Relaxed surfaces of HoRuB2 (Pnma)

Miller indices refer to the conventional cell with roughly a = 5.9 Å, b = 5.3 Å, c = 6.3 Å. A slab's termination, or an adsorbate's site, needn't be the most stable one. Unless it was free, the lattice is the bulk crystal's, which may come from another functional.

A (101) slab (24 B, 12 Ho and 12 Ru atoms), relaxed in r2SCAN:
48
Lattice="5.2824 0 0 0 8.6213 0 0 0 27.0632" pbc="T T F"
Ho 1.321 3.925 7.799
Ho 3.962 8.057 7.765
Ru 3.962 2.35 7.94
B 0.489 6.28 8.623
B 2.152 6.28 8.623
B 0.418 1.552 8.744
B 2.223 1.552 8.744
Ru 3.962 5.108 9.155
Ru 1.321 8.225 9.251
B 3.03 3.107 9.655
B 4.894 3.107 9.655
B 3.097 6.998 9.964
B 4.826 6.998 9.964
Ho 3.962 0.732 10.664
Ru 1.321 2.22 10.754
Ho 1.321 5.072 10.764
Ru 3.962 6.427 11.951
Ho 3.962 3.53 12.087
Ho 1.321 7.907 12.099
B 0.455 1.645 12.795
B 2.187 1.645 12.795
B 0.444 5.605 13.145
B 2.197 5.605 13.145
Ru 3.962 0.417 13.52
Ru 1.321 3.563 13.543
B 3.086 6.997 13.918
B 4.838 6.997 13.918
B 3.096 2.335 14.268
B 4.828 2.335 14.268
Ho 1.321 0.45 14.976
Ho 3.962 4.695 14.964
Ru 1.321 6.174 15.112
Ru 3.962 1.761 16.309
Ho 3.962 7.53 16.3
Ho 1.321 3.248 16.399
B 0.456 5.603 17.1
B 2.185 5.603 17.1
B 0.389 0.874 17.408
B 2.252 0.874 17.408
Ru 3.962 4.377 17.812
Ru 1.321 7.494 17.908
B 3.059 2.429 18.319
B 4.865 2.429 18.319
B 3.13 6.321 18.44
B 4.794 6.321 18.44
Ru 1.321 1.631 19.124
Ho 3.962 0.055 19.264
Ho 1.321 4.544 19.299

A (210) slab (40 B, 20 Ho and 20 Ru atoms), relaxed in r2SCAN:
80
Lattice="6.3253 0 0 0 12.0803 0 0 0 27.3689" pbc="T T F"
Ho 2.265 2.444 7.866
B 0.024 3.692 7.868
Ho 0.898 8.484 7.866
B 3.138 9.732 7.868
B 0.452 0.656 8.055
B 2.711 6.696 8.055
Ru 1.146 5.4 8.399
Ru 2.017 11.44 8.399
Ru 5.403 2.056 8.785
Ru 4.085 8.096 8.785
Ho 4.284 4.945 8.998
Ho 5.204 10.985 8.998
B 3.403 0.75 9.391
B 6.085 6.79 9.391
B 0.354 3.663 9.565
B 2.809 9.703 9.565
B 3.441 2.282 10.165
B 6.047 8.323 10.165
B 0.263 5.265 10.349
B 2.9 11.305 10.349
Ho 1.038 1.159 10.592
Ho 2.125 7.199 10.592
Ru 2.093 3.982 10.796
Ru 1.07 10.022 10.796
Ru 4.303 0.608 11.394
Ru 5.185 6.648 11.394
Ho 5.285 3.487 11.728
Ho 4.203 9.528 11.728
B 3.431 5.392 11.948
B 6.057 11.432 11.948
B 2.952 2.329 11.996
B 0.211 8.37 11.996
B 6.076 0.864 12.814
B 3.412 6.904 12.814
B 2.937 3.854 12.853
B 0.226 9.894 12.853
Ho 1.036 5.736 13.091
Ho 2.126 11.776 13.091
Ru 1.177 2.562 13.382
Ru 1.986 8.603 13.382
Ru 4.34 5.257 13.987
Ru 5.148 11.297 13.987
Ho 4.199 2.083 14.277
Ho 5.289 8.123 14.277
B 6.099 3.965 14.516
B 3.389 10.005 14.516
B 0.249 0.915 14.555
B 2.914 6.956 14.555
B 0.269 2.427 15.421
B 6.114 5.49 15.373
B 2.894 8.468 15.421
B 3.374 11.53 15.373
Ho 2.122 4.332 15.641
Ho 1.041 10.372 15.641
Ru 2.022 1.171 15.975
Ru 1.14 7.212 15.975
Ru 5.255 3.837 16.573
Ru 4.233 9.877 16.573
Ho 5.288 0.62 16.777
Ho 4.2 6.66 16.777
B 3.425 2.554 17.02
B 6.062 8.595 17.02
B 0.279 5.537 17.204
B 2.884 11.577 17.204
B 3.517 4.157 17.804
B 5.971 10.197 17.804
B 2.922 1.029 17.978
B 0.24 7.069 17.978
Ho 1.122 2.875 18.371
Ho 2.041 8.915 18.371
Ru 2.24 5.763 18.584
Ru 0.923 11.803 18.584
Ru 4.308 2.42 18.97
Ru 5.18 8.46 18.97
B 5.874 1.123 19.314
B 3.614 7.163 19.314
B 3.187 4.127 19.501
Ho 5.428 5.375 19.503
B 6.301 10.167 19.501
Ho 4.06 11.415 19.503

A (112) slab (40 B, 20 Ho and 20 Ru atoms), relaxed in r2SCAN:
80
Lattice="7.888 0 0 -0.813 10.0782 0 0 0 27.5054" pbc="T T F"
B 2.704 1.451 8.111
Ru -0.606 8.698 8.405
B 1.521 0.252 8.549
Ho 4.267 3.321 8.526
B 0.456 4.535 8.623
B 3.333 5.658 8.552
Ho 3.925 8.16 8.556
B 2.118 4.555 8.799
Ru 1.358 6.588 8.805
Ho 6.572 0.988 8.981
Ru 1.279 2.561 8.952
Ho 6.216 5.941 8.982
B 1.405 8.748 9.003
B 7.183 3.566 9.321
Ru 3.463 0.364 9.583
B 0.017 7.656 10.081
B 6.145 8.43 10.099
Ru 3.695 5.691 10.622
B -0.16 2.535 10.731
B 4.975 7.376 10.936
B 4.846 1.499 10.954
Ru 5.76 3.581 11.037
Ho 0.848 0.165 11.145
Ho 0.493 5.133 11.176
Ru 4.805 9.535 11.443
B 6.571 1.529 11.519
Ho 2.686 2.9 11.49
Ho 2.22 8.001 11.494
B 5.611 5.744 11.653
B 3.682 0.514 11.792
Ru 6.996 7.514 11.987
B 4.445 4.73 12.475
B 2.688 5.311 12.578
Ru 0.08 2.571 12.995
B 3.396 9.564 13.224
B 1.511 4.318 13.406
B 0.481 8.539 13.45
Ho 4.871 2.085 13.547
Ru 2.273 0.548 13.581
Ho 4.391 7.164 13.558
Ru 1.265 6.476 13.924
Ho 6.222 9.939 13.948
Ho 6.555 4.939 13.959
B 2.027 2.706 14.1
B 2.243 8.563 14.055
B 7.217 7.538 14.281
Ru 3.458 4.453 14.511
B 0.85 1.713 14.928
B 6.981 2.294 15.031
Ru 3.616 9.589 15.519
B -0.145 6.51 15.713
B 5.815 1.28 15.853
Ho 0.852 4.124 16.016
B 4.855 5.495 15.986
Ho 0.504 9.102 16.011
Ru 5.808 7.567 16.062
Ho 3.044 1.891 16.329
Ho 2.689 6.859 16.361
Ru 5.666 3.443 16.468
B 6.58 5.525 16.551
B 5.637 9.726 16.569
B 3.697 4.489 16.774
Ru 7.73 1.333 16.883
B 4.467 8.672 17.407
B 2.708 9.446 17.424
Ru 0.075 6.66 17.923
B 4.242 3.458 18.184
Ho 5.21 1.083 18.523
Ho 4.853 6.036 18.525
B 1.319 8.354 18.502
Ru 2.258 4.463 18.554
Ru 2.18 0.436 18.7
B 1.42 2.469 18.707
B 3.081 2.489 18.883
Ho 6.687 8.942 18.949
B 0.204 1.366 18.954
Ho 7.158 3.703 18.98
B 2.017 6.772 18.956
Ru 3.331 8.405 19.1
B 0.833 5.573 19.394

A (011) slab (24 B, 12 Ho and 12 Ru atoms), relaxed in r2SCAN:
48
Lattice="5.858 0 0 0 8.241 0 0 0 26.805" pbc="T T F"
Ho 5.806 0.013 7.799
Ho 2.981 4.133 7.799
B 3.648 1.638 8.073
B 5.14 5.759 8.073
B 3.532 0.255 8.968
B 5.255 4.376 8.968
Ru 1.868 1.642 9.193
Ru 1.061 5.762 9.193
Ru 4.894 2.41 9.531
B 0.883 3.579 9.52
Ru 3.893 6.53 9.531
B 2.046 7.7 9.52
B 0.815 2.501 10.915
B 2.114 6.621 10.915
Ho 2.883 4.038 11.078
Ho 0.046 8.158 11.078
Ho 2.981 0.766 11.727
Ho 5.806 4.886 11.727
B 5.102 2.299 11.831
B 3.686 6.42 11.831
Ru 1.088 2.494 13.127
Ru 1.841 6.614 13.127
B 5.089 1.206 13.194
B 3.698 5.326 13.194
B 0.769 0.263 13.611
B 2.16 4.384 13.611
Ru 4.017 3.096 13.678
Ru 4.77 7.216 13.678
B 2.172 3.29 14.974
B 0.757 7.411 14.974
Ho 2.877 0.703 15.078
Ho 0.052 4.823 15.078
Ho 5.812 1.552 15.727
Ho 2.976 5.672 15.727
B 3.744 3.089 15.89
B 5.043 7.209 15.89
B 3.812 2.01 17.285
Ru 1.965 3.18 17.274
B 4.975 6.131 17.285
Ru 0.964 7.3 17.274
Ru 4.797 3.948 17.612
Ru 3.99 8.068 17.612
B 2.326 1.214 17.837
B 0.603 5.334 17.837
B 0.718 3.951 18.732
B 2.211 8.072 18.732
Ho 0.052 1.456 19.006
Ho 2.877 5.577 19.006
